Relaxed structures from a DFT study of these cases:
- Mg on In's site with added H near the interface of amorphous HfO2 on amorphous In2O3
- Mg on In's site near the interface of amorphous HfO2 on amorphous In2O3

They can include metastable forms and reference structures, such as a clean host or a free molecule. Learned potentials proposed many of the starting structures, and made any amorphous part.

A periodic cell (HHf40In51MgO158, charge +1, net moment 1 μB), relaxed in r2SCAN:
251
Lattice="11 0 0 0 11 0 0 0 26.2338" pbc="T T T"
O 10.889 9.502 0.014
O 9.53 7.159 0.249
Hf 7.728 8.171 0.186
Hf 5.563 5.481 0.29
O 5.855 9.483 0.251
O 10.998 4.59 0.416
In 1.81 5.714 0.546
In 9.848 0.247 0.611
O 1.084 0.834 0.577
O 3.894 6.464 0.557
O 7.742 0.89 0.742
O 2.731 3.688 0.997
O 2.8 9.661 1.129
In 5.743 0.354 1.382
In 0.777 2.919 1.413
In 4.354 8.309 1.419
O 3.791 1.27 1.591
O 6.536 7.25 1.688
O 8.667 9.346 1.664
O 9.927 1.991 1.882
In 10.699 8.33 1.889
In 7.948 2.843 2.03
O 5.601 4.603 2.069
O 1.458 7.222 2.091
In 2.136 0.141 2.454
O 6.114 2.021 2.652
In 4.202 3.063 2.683
O 1.016 4.734 2.92
O 8.274 4.661 3.124
O 0.198 10.178 3.083
O 5.617 10.145 3.205
O 1.379 1.94 3.297
In 7.446 9.09 3.295
In 6.514 5.908 3.414
O 4.247 7.483 3.392
In 10.178 5.345 3.656
O 9.942 7.454 3.726
In 2.372 6.412 3.762
In 10.315 1.383 3.896
O 8.278 1.907 4.077
O 3.511 4.486 4.17
In 6.362 0.891 4.546
O 2.669 10.525 4.508
O 4.344 1.943 4.63
O 7.064 7.536 4.556
In 1.581 3.582 4.663
O 10.428 3.399 4.787
In 4.227 9.008 4.85
O 7.889 10.318 4.93
In 0.787 9.547 5.04
O 2.246 8.007 5.278
In 8.312 3.563 5.434
O 6.425 4.931 5.35
O 1.259 5.562 5.574
In 8.895 7.541 5.632
O 10.732 0.444 5.7
O 9.241 5.511 5.747
In 4.802 3.65 5.789
In 3.205 0.836 6.127
O 5.083 10.619 6.144
O 6.709 2.354 6.179
O 1.852 2.555 6.456
O 10.347 8.843 6.491
In 9.004 10.551 6.64
O 4.623 7.852 6.684
In 10.781 4.901 7.04
In 6.061 6.274 6.978
In 2.639 6.68 6.967
O 4.203 5.155 7.204
O 7.535 7.825 7.234
O 4.236 2.299 7.439
O 9.626 3.106 7.449
In 0.337 1.594 7.527
O 1.904 10.883 7.617
In 5.706 9.342 7.833
In 6.05 1.367 7.867
O 7.442 10.777 8.036
O 1.588 5.002 8.151
O 10.167 0.103 8.382
In 2.982 3.561 8.512
O 1.625 7.644 8.502
O 7.177 5.268 8.608
O 10.016 6.258 8.564
In 0.404 9.289 8.59
O 4.74 0.018 9.031
In 8.116 7.258 9.208
In 8.652 3.555 9.326
O 1.483 2.161 9.368
O 6.048 8.14 9.462
In 2.679 0.337 9.611
O 6.644 2.449 9.567
O 9.571 8.856 9.672
In 0.92 6.061 9.814
O 10.42 4.474 9.917
In 8.774 10.89 9.989
O 4.012 4.108 10.197
In 5.988 4.516 10.186
H 6.545 9.46 10.211
O 1.395 9.935 10.42
O 9.37 1.899 10.603
O 6.839 10.256 10.75
In 5.567 0.981 10.856
In 0.342 2.888 11.091
O 3.414 7.286 11.233
O 7.818 4.297 11.272
O 7.925 7.342 11.275
Mg 5.398 7.763 11.302
O 3.59 1.113 11.354
O 1.611 4.705 11.5
O 0.43 7.142 11.485
O 5.683 5.866 11.75
In 9.69 8.286 11.832
In 1.975 8.586 11.911
In 3.615 5.34 12.009
O 9.055 10.323 12.05
In 8.278 2.64 12.435
O 6.745 1.214 12.493
O 0.961 1.639 12.774
O 10.212 3.706 12.821
In 7.624 5.908 12.758
In 3.014 2.206 13.049
In 0.192 5.531 12.988
O 4.428 3.665 13.135
O 5.77 8.71 13.069
In 7.157 10.248 13.198
O 0.223 9.042 13.309
O 9.485 6.813 13.464
O 3.131 9.058 13.565
In 10.323 10.898 13.567
O 9.262 1.632 14.024
O 7.204 3.549 14.169
O 1.559 4.024 14.222
O 3.974 6.091 14.16
O 3.646 1.015 14.611
Hf 0.136 2.681 14.591
O 6.644 6.095 14.582
O 8.808 9.435 14.617
Hf 4.586 8.116 14.683
Hf 5.382 4.349 14.813
O 0.78 6.473 14.777
In 2.253 10.433 14.823
O 6.891 0.384 15.132
Hf 10.45 8.026 15.148
O 0.52 0.576 15.171
Hf 2.439 5.553 15.54
Hf 7.936 2.241 15.615
O 9.687 3.679 15.636
O 1.203 8.862 15.734
O 6.282 8.511 15.767
O 3.581 3.883 15.925
O 3.899 9.768 16.07
Hf 4.929 0.644 16.195
O 5.901 2.638 16.252
O 9.196 6.556 16.268
O 3.379 7.223 16.329
Hf 7.142 6.866 16.466
Hf 8.06 10.091 16.479
O 9.143 0.846 16.575
O 0.898 2.5 16.595
O 5.701 5.378 16.718
O 10.008 9.329 16.872
Hf 9.398 4.761 17.288
Hf 0.105 0.817 17.404
O 1.76 5.1 17.389
Hf 2.293 8.551 17.385
O 8.049 3.252 17.474
O 6.258 10.755 17.483
O 3.66 1.196 17.624
Hf 2.575 3.159 17.65
O 7.803 8.391 17.777
O 1.514 10.443 17.874
Hf 6.249 4.006 18.01
O 0.676 7.517 18.134
O 7.653 5.634 18.253
O 4.404 3.469 18.555
O 10.617 4.484 18.788
Hf 9.924 8.64 18.808
O 8.495 10.399 18.805
O 1.496 1.706 18.946
O 10.079 1.593 19.035
Hf 6.577 9.696 19.125
O 3.171 9.066 19.208
Hf 2.926 0.179 19.369
Hf 1.218 5.856 19.374
O 5.835 7.86 19.382
O 2.133 3.917 19.645
O 3.163 6.284 19.587
O 9.076 7.203 19.895
O 4.965 10.743 19.905
Hf 0.24 2.958 20.135
O 6.138 4.487 20.088
Hf 7.153 6.421 20.212
O 10.511 9.916 20.242
Hf 8.948 0.616 20.419
Hf 4.09 3.695 20.524
Hf 4.038 7.692 20.518
O 7.209 1.812 20.585
O 0.526 7.433 20.661
O 3.673 1.726 20.778
O 7.194 10.255 21.052
O 0.29 4.929 21.194
O 1.937 10.771 21.208
O 9.583 2.507 21.34
O 8.432 5.152 21.294
Hf 5.624 0.796 21.525
O 5.492 6.666 21.526
Hf 0.859 9.117 21.726
Hf 7.459 3.499 21.825
Hf 9.909 6.545 21.835
O 1.093 2.484 21.996
O 3.2 4.74 21.994
O 7.813 7.613 21.981
O 5.377 2.869 22.147
O 2.8 8.075 22.056
O 9.337 0.135 22.364
O 10.027 8.538 22.636
O 4.268 10.936 22.726
Hf 2.474 1.071 22.822
Hf 8.059 9.571 22.874
Hf 1.321 4.456 23.029
O 6.478 4.782 23.214
O 0.641 6.465 23.235
Hf 10.24 1.798 23.279
Hf 6.525 6.8 23.379
O 6.796 0.326 23.514
O 8.216 2.778 23.507
Hf 4.454 4.4 23.608
O 6.188 8.83 23.654
O 0.818 0.608 23.82
O 3.001 2.827 23.82
O 1.176 9.049 23.816
O 9.188 6.299 23.888
O 10.756 3.667 24.012
O 4.596 6.428 24.006
Hf 2.652 7.32 24.007
O 2.506 5.24 24.521
Hf 5.048 10.312 24.524
Hf 10.492 7.882 24.673
O 8.613 9.041 24.795
O 3.148 0.422 24.866
O 3.554 8.912 24.918
O 9.368 1.128 25.014
Hf 7.445 1.778 25.092
In 9.41 4.77 25.33
O 6.901 6.567 25.442
O 4.984 3.874 25.505
O 5.497 1.134 25.58
O 1.308 7.41 25.61
Hf 1.805 10.072 25.566
In 3.542 2.236 25.872
O 7.854 3.607 26.19

A periodic cell (HHf40In51MgO158, charge +1, net moment 1 μB), relaxed in r2SCAN:
251
Lattice="11 0 0 0 11 0 0 0 26.2338" pbc="T T T"
O 10.876 9.507 0.011
Hf 7.712 8.148 0.217
Hf 5.555 5.503 0.316
O 9.517 7.172 0.279
O 5.822 9.485 0.267
O 10.965 4.586 0.415
O 3.865 6.468 0.526
In 9.825 0.247 0.635
O 1.055 0.855 0.567
In 1.785 5.707 0.587
O 7.721 0.885 0.747
O 2.705 3.697 0.995
O 2.773 9.7 1.113
In 5.716 0.364 1.392
In 0.749 2.921 1.407
In 4.291 8.31 1.401
O 3.771 1.295 1.595
O 6.482 7.201 1.634
O 8.656 9.363 1.667
O 9.892 2.004 1.893
In 10.717 8.352 1.894
In 7.915 2.881 2.035
O 5.565 4.63 2.097
O 1.503 7.274 2.079
In 2.113 0.176 2.449
O 6.088 2.041 2.639
In 4.178 3.094 2.697
O 0.997 4.782 2.896
O 8.222 4.718 3.094
O 0.191 10.211 3.07
O 5.614 10.202 3.246
O 1.356 1.978 3.294
In 7.478 9.216 3.332
In 6.454 5.978 3.444
O 4.25 7.524 3.393
In 10.136 5.37 3.601
O 10.023 7.488 3.742
In 2.352 6.468 3.785
In 10.277 1.452 3.918
O 8.239 2.002 4.085
O 3.487 4.54 4.176
O 7.142 7.607 4.494
O 2.676 10.586 4.504
In 6.332 0.976 4.569
O 4.337 2.027 4.653
In 1.561 3.632 4.657
O 10.414 3.452 4.783
In 4.231 9.075 4.846
In 0.787 9.617 5.034
O 7.891 10.446 4.951
O 2.231 8.072 5.286
In 8.26 3.64 5.443
O 6.381 5.058 5.411
O 1.266 5.618 5.565
In 8.942 7.567 5.636
O 10.706 0.494 5.698
O 9.205 5.536 5.665
In 4.781 3.747 5.818
In 3.195 0.897 6.136
O 6.683 2.437 6.208
O 5.09 10.721 6.185
O 1.831 2.589 6.446
O 10.38 8.911 6.491
O 4.6 7.948 6.647
In 8.988 10.571 6.674
In 10.731 4.978 6.986
In 2.607 6.745 6.978
In 6.014 6.397 7.121
O 7.57 7.943 7.173
O 4.169 5.234 7.253
In 0.306 1.635 7.52
O 4.209 2.366 7.467
O 9.634 3.156 7.466
O 1.878 10.912 7.61
In 6.016 1.408 7.869
In 5.701 9.385 7.883
O 1.526 5.041 8.135
O 7.41 10.813 8.087
O 10.058 6.493 8.313
O 10.139 0.136 8.395
In 2.939 3.633 8.517
O 7.27 5.233 8.589
O 1.777 7.706 8.645
In 0.395 9.284 8.561
O 4.694 0.028 9.048
In 8.232 7.257 9.083
O 5.946 7.795 9.186
O 1.472 2.199 9.36
In 8.688 3.582 9.353
In 2.638 0.388 9.6
O 6.592 2.473 9.598
In 0.65 6.074 9.709
O 9.575 8.903 9.688
In 8.695 10.894 9.994
O 10.409 4.421 10.105
In 6.002 4.579 10.136
H 3.244 7.498 10.106
O 4.018 4.201 10.168
O 1.337 10.006 10.42
O 9.318 1.874 10.636
In 5.481 1.039 10.848
O 6.73 10.301 10.813
In 0.348 2.873 11.108
O 3.495 7.521 11.05
O 7.861 7.398 11.18
Mg 5.761 7.924 11.163
O 7.768 4.304 11.325
O 3.52 1.207 11.368
O 0.453 7.18 11.442
O 1.667 4.765 11.553
O 5.645 5.978 11.674
In 9.665 8.284 11.798
In 1.903 8.68 11.902
In 3.653 5.357 11.98
O 9.011 10.288 12.066
O 6.783 1.096 12.438
In 8.303 2.636 12.443
In 7.578 5.955 12.704
O 0.905 1.567 12.763
O 10.226 3.682 12.9
In 0.174 5.525 12.92
In 2.965 2.275 13.115
O 4.482 3.66 13.113
O 5.797 8.647 13.067
O 0.203 9.042 13.299
In 7.184 10.164 13.277
O 9.46 6.808 13.385
In 10.403 10.948 13.435
O 3.118 9.057 13.511
O 9.248 1.576 14.031
O 3.896 6.118 14.062
O 7.173 3.39 14.163
O 1.629 3.879 14.209
O 3.646 0.998 14.604
Hf 0.113 2.648 14.615
O 6.651 5.979 14.555
Hf 4.554 8.085 14.645
O 8.79 9.34 14.649
O 0.741 6.385 14.749
Hf 5.41 4.257 14.818
In 2.246 10.415 14.823
O 6.892 0.33 15.132
Hf 10.438 8.001 15.143
O 0.506 0.54 15.168
Hf 2.431 5.506 15.505
Hf 7.944 2.174 15.647
O 9.661 3.622 15.66
O 6.239 8.43 15.74
O 1.212 8.804 15.704
O 3.6 3.859 15.913
O 3.887 9.727 16.04
Hf 4.924 0.602 16.198
O 9.189 6.508 16.238
O 5.902 2.583 16.27
O 3.377 7.168 16.294
Hf 7.135 6.821 16.448
Hf 8.078 10.034 16.494
O 9.149 0.789 16.594
O 0.892 2.466 16.608
O 5.71 5.329 16.708
O 10.02 9.268 16.886
Hf 9.38 4.73 17.298
Hf 0.111 0.779 17.413
O 1.76 5.062 17.361
Hf 2.302 8.504 17.367
O 8.041 3.208 17.5
O 6.256 10.705 17.476
O 3.656 1.153 17.618
Hf 2.576 3.129 17.649
O 7.782 8.346 17.752
O 1.517 10.397 17.859
Hf 6.247 3.973 18.024
O 0.688 7.474 18.11
O 7.649 5.605 18.254
O 4.403 3.427 18.556
O 10.616 4.455 18.778
Hf 9.958 8.602 18.837
O 8.501 10.343 18.811
O 1.5 1.667 18.947
O 10.079 1.56 19.036
Hf 6.577 9.658 19.128
O 3.179 9.036 19.184
Hf 2.927 0.141 19.374
Hf 1.215 5.825 19.361
O 5.827 7.83 19.379
O 2.132 3.889 19.629
O 3.152 6.269 19.568
O 9.049 7.194 19.898
O 4.967 10.71 19.908
Hf 0.238 2.927 20.134
O 6.13 4.462 20.091
Hf 7.139 6.395 20.223
O 10.522 9.908 20.248
Hf 8.945 0.586 20.422
Hf 4.093 3.656 20.529
Hf 4.025 7.667 20.517
O 7.208 1.788 20.587
O 0.491 7.429 20.62
O 3.669 1.691 20.78
O 7.195 10.23 21.052
O 0.29 4.909 21.176
O 1.94 10.737 21.209
O 9.585 2.477 21.341
O 8.434 5.124 21.288
Hf 5.629 0.765 21.535
O 5.476 6.647 21.518
Hf 0.855 9.09 21.736
Hf 7.454 3.477 21.832
Hf 9.902 6.524 21.837
O 1.095 2.46 21.986
O 3.201 4.716 21.977
O 7.801 7.582 21.993
O 2.779 8.052 22.049
O 5.376 2.839 22.148
O 9.329 0.112 22.369
O 10.013 8.517 22.635
O 4.26 10.917 22.729
Hf 2.48 1.059 22.817
Hf 8.048 9.55 22.883
Hf 1.324 4.441 23.016
O 6.465 4.776 23.197
O 0.652 6.456 23.195
Hf 10.236 1.773 23.284
Hf 6.493 6.797 23.386
O 6.788 0.315 23.511
O 8.219 2.773 23.516
Hf 4.443 4.395 23.615
O 6.162 8.828 23.64
O 0.821 0.585 23.821
O 2.996 2.819 23.81
O 1.155 9.029 23.826
O 9.213 6.274 23.897
O 10.764 3.643 24.002
O 4.57 6.429 23.989
Hf 2.624 7.304 24.019
O 2.499 5.224 24.501
Hf 5.031 10.302 24.538
Hf 10.469 7.869 24.687
O 8.582 9.011 24.798
O 3.145 0.435 24.864
O 3.522 8.914 24.922
O 9.361 1.109 25.018
Hf 7.435 1.764 25.101
In 9.398 4.728 25.308
O 6.899 6.556 25.422
O 4.976 3.886 25.512
Hf 1.778 10.105 25.549
O 5.486 1.132 25.579
O 1.266 7.357 25.607
In 3.538 2.252 25.876
O 7.839 3.593 26.184

A periodic cell (HHf40In51MgO158, charge +1, net moment 1 μB), relaxed in r2SCAN:
251
Lattice="11 0 0 0 11 0 0 0 26.2338" pbc="T T T"
O 10.882 9.492 0.003
Hf 7.725 8.135 0.203
Hf 5.633 5.452 0.329
O 9.535 7.141 0.254
O 5.842 9.457 0.265
O 10.999 4.578 0.421
In 1.835 5.684 0.528
O 3.935 6.418 0.521
In 9.836 0.236 0.636
O 1.066 0.827 0.579
O 7.73 0.887 0.749
O 2.726 3.672 0.997
O 2.792 9.666 1.115
In 5.729 0.336 1.393
In 0.767 2.906 1.422
In 4.311 8.273 1.381
O 3.783 1.265 1.597
O 6.549 7.15 1.63
O 8.681 9.345 1.647
O 9.91 1.988 1.908
In 10.748 8.306 1.873
In 7.928 2.861 2.055
O 5.612 4.583 2.113
O 1.535 7.213 2.058
In 2.128 0.137 2.457
O 6.105 2.002 2.655
In 4.203 3.057 2.698
O 1.018 4.726 2.916
O 0.221 10.144 3.063
O 8.232 4.678 3.18
O 5.631 10.162 3.236
O 1.366 1.932 3.304
In 7.504 9.189 3.309
O 4.305 7.468 3.376
In 6.424 5.972 3.466
In 10.172 5.329 3.632
O 10.028 7.439 3.716
In 2.39 6.41 3.76
In 10.292 1.42 3.942
O 8.26 1.965 4.092
O 3.52 4.511 4.168
O 7.137 7.604 4.495
O 2.693 10.534 4.512
In 6.349 0.932 4.574
O 4.338 1.998 4.653
In 1.602 3.578 4.66
O 10.44 3.418 4.817
In 4.27 9.032 4.836
O 7.925 10.409 4.93
In 0.803 9.541 5.025
O 2.267 8.01 5.243
In 8.255 3.644 5.406
O 6.397 5.048 5.43
O 1.3 5.561 5.575
In 8.933 7.522 5.602
O 10.733 0.421 5.701
O 9.268 5.506 5.737
In 4.81 3.709 5.819
In 3.211 0.85 6.134
O 6.696 2.419 6.196
O 5.119 10.689 6.167
O 1.838 2.542 6.454
O 10.392 8.825 6.483
O 4.621 7.914 6.642
In 9.009 10.49 6.663
In 10.811 4.84 6.988
In 2.638 6.71 6.958
O 4.174 5.18 7.249
In 6.018 6.342 7.189
O 7.643 7.849 7.208
In 0.329 1.562 7.536
O 4.226 2.314 7.462
O 9.684 3.069 7.477
O 1.894 10.885 7.637
In 6.028 1.345 7.837
In 5.715 9.311 7.924
O 7.415 10.74 8.051
O 1.57 4.988 8.157
O 10.129 0.073 8.403
In 2.992 3.587 8.532
O 10.051 6.207 8.523
O 1.65 7.659 8.522
O 7.271 5.14 8.613
In 0.412 9.299 8.598
O 4.721 10.945 9.001
O 5.946 7.612 9.123
In 8.189 7.176 9.161
In 8.663 3.495 9.31
O 1.5 2.167 9.38
In 2.683 0.341 9.617
O 6.644 2.376 9.568
O 9.588 8.796 9.662
In 0.896 6.065 9.789
O 10.368 4.517 10
In 8.64 10.788 9.969
O 4.024 4.148 10.209
In 6.013 4.475 10.19
O 1.371 9.973 10.458
O 9.383 1.856 10.607
In 5.64 0.808 10.823
O 6.771 10.042 10.839
In 0.347 2.915 11.057
Mg 5.705 7.836 11.098
O 7.872 7.377 11.245
O 3.657 1.056 11.349
O 7.829 4.268 11.281
O 3.574 7.429 11.261
O 1.654 4.744 11.495
O 0.477 7.166 11.472
O 5.731 5.901 11.722
In 9.699 8.268 11.803
In 2.021 8.595 11.892
In 3.67 5.446 11.972
O 9.128 10.319 12.014
In 8.299 2.612 12.415
O 6.734 1.242 12.497
O 1.009 1.638 12.72
In 7.655 5.867 12.721
O 10.243 3.69 12.818
H 4.847 9.346 12.844
In 3.094 2.196 12.999
In 0.222 5.527 12.962
O 4.419 3.724 13.127
O 5.659 8.85 13.081
In 7.276 10.313 13.149
In 10.574 0.039 13.265
O 0.232 9.068 13.299
O 9.503 6.794 13.4
O 3.173 9.124 13.572
O 9.293 1.58 13.988
O 7.202 3.522 14.161
O 1.557 4.009 14.227
O 3.958 6.105 14.209
O 3.674 1.004 14.594
Hf 0.132 2.679 14.598
O 6.699 6.054 14.555
O 8.696 9.301 14.614
O 0.784 6.489 14.745
Hf 5.39 4.349 14.803
Hf 4.441 8.081 14.88
In 2.248 10.456 14.87
O 6.9 0.381 15.113
O 0.514 0.579 15.119
Hf 10.441 8.062 15.105
Hf 2.401 5.505 15.534
Hf 7.941 2.231 15.586
O 9.687 3.664 15.622
O 1.211 8.851 15.73
O 6.175 8.433 15.769
O 3.579 3.871 15.933
O 3.846 9.762 16.134
Hf 4.936 0.667 16.198
O 5.898 2.623 16.247
O 9.229 6.546 16.246
Hf 7.17 6.846 16.425
O 3.32 7.196 16.394
Hf 8.071 10.096 16.437
O 9.139 0.849 16.569
O 0.889 2.48 16.596
O 5.705 5.381 16.696
O 10.019 9.36 16.843
Hf 9.406 4.756 17.277
Hf 0.078 0.81 17.401
O 8.042 3.255 17.445
O 1.712 5.077 17.377
Hf 2.223 8.547 17.436
O 6.252 10.732 17.447
O 3.65 1.197 17.617
Hf 2.567 3.15 17.66
O 7.806 8.397 17.721
O 1.488 10.442 17.883
Hf 6.248 4.009 17.997
O 0.625 7.506 18.145
O 7.658 5.638 18.227
O 4.402 3.47 18.551
O 10.597 4.466 18.797
Hf 9.882 8.646 18.784
O 8.485 10.394 18.799
O 1.491 1.704 18.948
O 10.073 1.578 19.038
Hf 6.57 9.696 19.106
O 3.155 9.081 19.218
Hf 2.921 0.184 19.378
Hf 1.195 5.841 19.385
O 5.837 7.862 19.363
O 3.131 6.313 19.548
O 2.133 3.917 19.645
O 9.056 7.214 19.885
O 4.971 10.751 19.888
Hf 0.234 2.945 20.143
O 6.146 4.476 20.072
Hf 7.149 6.413 20.205
O 10.496 9.896 20.232
Hf 8.943 0.601 20.427
Hf 4.1 3.681 20.527
Hf 4.03 7.689 20.505
O 7.211 1.804 20.59
O 0.521 7.409 20.671
O 3.669 1.717 20.778
O 7.192 10.245 21.046
O 0.283 4.91 21.194
O 1.922 10.771 21.207
O 9.582 2.49 21.349
O 8.434 5.141 21.277
Hf 5.629 0.784 21.529
O 5.484 6.656 21.49
Hf 0.85 9.105 21.718
Hf 7.461 3.493 21.83
Hf 9.904 6.535 21.839
O 1.092 2.473 21.998
O 3.201 4.728 21.983
O 7.807 7.594 21.985
O 2.795 8.079 22.039
O 5.38 2.857 22.142
O 9.335 0.121 22.372
O 10.021 8.526 22.632
O 4.264 10.93 22.724
Hf 2.471 1.064 22.826
Hf 8.054 9.558 22.878
Hf 1.324 4.443 23.027
O 6.465 4.786 23.191
O 0.659 6.456 23.219
Hf 10.234 1.786 23.293
Hf 6.487 6.806 23.366
O 6.795 0.326 23.517
O 8.213 2.784 23.522
Hf 4.449 4.399 23.617
O 6.167 8.837 23.628
O 0.817 0.602 23.832
O 3.001 2.822 23.815
O 1.168 9.043 23.809
O 9.224 6.277 23.887
O 4.563 6.439 23.944
O 10.762 3.654 24.016
Hf 2.636 7.316 23.993
O 2.508 5.228 24.519
Hf 5.038 10.305 24.528
Hf 10.488 7.87 24.673
O 8.594 9.007 24.789
O 3.146 0.425 24.865
O 3.54 8.908 24.916
O 9.361 1.124 25.029
Hf 7.436 1.775 25.107
In 9.414 4.759 25.336
O 6.903 6.557 25.399
O 5 3.867 25.503
O 5.493 1.118 25.588
O 1.3 7.387 25.605
Hf 1.79 10.081 25.557
In 3.551 2.235 25.877
O 7.833 3.627 26.211

A periodic cell (HHf40In51MgO158, charge +2), relaxed in r2SCAN:
251
Lattice="11 0 0 0 11 0 0 0 26.2338" pbc="T T T"
O 10.89 9.505 0.027
Hf 7.721 8.178 0.202
O 5.861 9.494 0.247
Hf 5.563 5.506 0.309
O 9.525 7.162 0.259
O 0.002 4.588 0.422
In 1.821 5.703 0.548
O 3.887 6.49 0.547
In 9.838 0.25 0.609
O 1.088 0.831 0.577
O 7.743 0.896 0.735
O 2.73 3.695 0.998
O 2.786 9.642 1.16
In 5.75 0.363 1.383
In 0.777 2.909 1.398
In 4.378 8.321 1.442
O 3.792 1.274 1.588
O 6.507 7.244 1.673
O 8.663 9.354 1.672
O 9.926 1.992 1.871
In 10.691 8.352 1.91
In 7.95 2.857 2.027
O 5.575 4.62 2.08
O 1.446 7.209 2.103
In 2.144 0.155 2.468
O 6.114 2.033 2.643
In 4.196 3.069 2.692
O 1.011 4.78 2.916
O 8.263 4.695 3.062
O 0.202 10.198 3.09
O 5.617 10.14 3.188
O 1.387 1.97 3.284
In 7.462 9.116 3.32
In 6.511 5.917 3.422
O 4.242 7.487 3.407
In 10.15 5.363 3.632
O 9.956 7.475 3.736
In 2.374 6.43 3.798
In 10.312 1.393 3.883
O 8.277 1.939 4.068
O 3.494 4.493 4.179
In 6.354 0.912 4.538
O 7.092 7.543 4.547
O 2.676 10.538 4.501
O 4.346 1.956 4.627
O 10.427 3.413 4.74
In 1.566 3.602 4.673
In 4.224 9.015 4.862
O 7.888 10.366 4.929
In 0.797 9.581 5.059
O 2.242 8.028 5.303
O 6.416 4.938 5.351
In 8.314 3.56 5.455
O 1.256 5.58 5.576
O 10.73 0.476 5.693
O 9.219 5.504 5.693
In 8.915 7.541 5.66
In 4.792 3.662 5.796
In 3.211 0.847 6.123
O 5.092 10.628 6.129
O 6.705 2.361 6.172
O 1.856 2.561 6.449
O 10.346 8.881 6.485
In 9.006 10.585 6.638
O 4.62 7.853 6.685
In 10.745 4.964 7.038
In 6.059 6.277 6.986
In 2.636 6.689 6.997
O 4.2 5.161 7.225
O 7.514 7.85 7.212
O 4.234 2.307 7.442
O 9.626 3.123 7.425
In 0.343 1.603 7.527
O 1.9 10.866 7.577
In 6.048 1.362 7.846
In 5.735 9.335 7.81
O 7.449 10.783 8.04
O 1.569 5.007 8.145
O 10.17 0.111 8.381
O 10.024 6.414 8.414
In 2.963 3.568 8.513
O 7.2 5.256 8.593
O 1.651 7.65 8.555
In 0.377 9.267 8.57
O 4.75 0 8.998
In 8.172 7.247 9.159
In 8.683 3.527 9.334
O 1.511 2.129 9.36
O 6.076 8.122 9.436
O 6.659 2.438 9.548
In 2.688 0.303 9.567
O 9.569 8.879 9.703
In 0.74 6.038 9.758
O 10.462 4.345 9.961
In 8.774 10.88 9.998
In 6 4.494 10.148
O 4.026 4.063 10.199
H 6.55 9.437 10.19
O 1.379 9.935 10.397
O 9.351 1.851 10.631
In 5.579 0.963 10.812
O 6.83 10.226 10.751
In 0.361 2.843 11.101
O 7.921 7.318 11.249
O 3.606 1.034 11.331
O 7.813 4.262 11.277
O 3.473 7.316 11.254
Mg 5.465 7.745 11.274
O 1.623 4.7 11.513
O 0.42 7.125 11.473
O 5.681 5.84 11.725
In 9.678 8.278 11.832
In 1.956 8.574 11.855
In 3.611 5.324 11.966
O 9.015 10.302 12.091
In 8.28 2.599 12.437
O 6.706 1.209 12.487
In 7.635 5.868 12.719
O 1.01 1.648 12.791
O 10.204 3.681 12.859
In 3.065 2.148 12.993
In 0.212 5.506 12.976
O 4.42 3.65 13.124
O 5.739 8.693 13.063
In 7.114 10.249 13.18
O 0.204 9.014 13.312
O 9.48 6.773 13.45
O 3.065 9.042 13.554
In 10.261 10.829 13.649
O 9.258 1.599 14.04
O 3.953 6.071 14.143
O 7.201 3.474 14.193
O 1.521 4.061 14.25
O 6.643 6.018 14.535
O 3.672 0.981 14.592
Hf 0.141 2.669 14.574
Hf 4.503 8.075 14.63
O 8.796 9.379 14.645
Hf 5.38 4.287 14.801
O 0.796 6.494 14.774
In 2.223 10.447 14.784
O 6.9 0.339 15.131
Hf 10.399 7.941 15.143
O 0.513 0.578 15.187
Hf 2.434 5.519 15.532
Hf 7.944 2.199 15.634
O 9.678 3.604 15.678
O 6.219 8.443 15.676
O 1.101 8.925 15.78
O 3.582 3.849 15.917
O 3.834 9.757 16.084
Hf 4.924 0.634 16.2
O 9.149 6.46 16.215
O 5.892 2.592 16.26
O 3.341 7.226 16.295
Hf 7.114 6.798 16.402
Hf 8.055 10.058 16.485
O 9.178 0.768 16.597
O 0.936 2.516 16.588
O 5.687 5.334 16.697
O 9.903 9.042 16.933
Hf 9.377 4.724 17.303
Hf 0.123 0.884 17.435
O 1.804 5.089 17.402
Hf 2.344 8.597 17.365
O 8.033 3.208 17.503
O 6.276 10.773 17.489
O 3.62 1.146 17.616
Hf 2.596 3.154 17.659
O 7.59 8.389 17.663
Hf 6.249 3.988 18.023
O 1.362 10.39 17.994
O 0.785 7.49 18.122
O 7.639 5.628 18.241
O 4.424 3.412 18.569
O 10.637 4.501 18.778
O 8.559 10.293 18.826
O 10.067 1.627 19.036
O 1.501 1.721 18.961
Hf 10.17 8.648 18.964
Hf 6.595 9.705 19.137
O 3.201 9.083 19.184
Hf 2.93 0.188 19.408
Hf 1.265 5.855 19.357
O 5.839 7.886 19.415
O 3.2 6.288 19.616
O 2.155 3.924 19.651
O 9.051 7.296 19.851
O 4.978 10.752 19.919
Hf 0.244 2.985 20.146
O 6.137 4.506 20.087
Hf 7.156 6.439 20.21
Hf 8.959 0.612 20.429
O 10.554 10.02 20.364
Hf 4.105 3.702 20.535
Hf 4.045 7.718 20.538
O 7.22 1.828 20.582
O 0.472 7.543 20.591
O 3.676 1.731 20.793
O 7.213 10.276 21.056
O 0.311 4.982 21.175
O 1.979 10.773 21.236
O 9.595 2.526 21.342
O 8.459 5.177 21.26
Hf 5.643 0.809 21.542
O 5.501 6.688 21.527
Hf 7.478 3.519 21.816
Hf 9.906 6.585 21.843
Hf 0.888 9.155 21.804
O 1.108 2.521 21.996
O 3.213 4.751 21.998
O 7.832 7.617 21.986
O 5.392 2.882 22.147
O 2.789 8.088 22.067
O 9.303 0.18 22.391
O 10.028 8.57 22.664
O 4.276 10.958 22.738
Hf 2.492 1.103 22.835
Hf 8.061 9.596 22.892
Hf 1.329 4.49 23.019
O 6.49 4.808 23.189
O 0.66 6.514 23.195
Hf 10.246 1.827 23.284
Hf 6.529 6.822 23.388
O 6.797 0.342 23.518
O 8.217 2.802 23.504
Hf 4.469 4.418 23.611
O 6.184 8.851 23.638
O 0.818 0.617 23.789
O 3.022 2.846 23.829
O 9.213 6.312 23.887
O 1.184 9.063 23.864
O 10.763 3.704 24.004
O 4.599 6.448 24
Hf 2.658 7.334 24.034
O 2.506 5.257 24.518
Hf 5.05 10.328 24.533
Hf 10.487 7.899 24.698
O 8.603 9.054 24.812
O 3.146 0.44 24.878
O 3.557 8.929 24.938
O 9.381 1.163 25.021
Hf 7.45 1.801 25.095
In 9.411 4.788 25.341
O 6.909 6.575 25.437
O 4.997 3.9 25.507
O 5.501 1.152 25.581
O 1.294 7.386 25.62
Hf 1.816 10.093 25.602
In 3.566 2.256 25.877
O 7.857 3.62 26.186
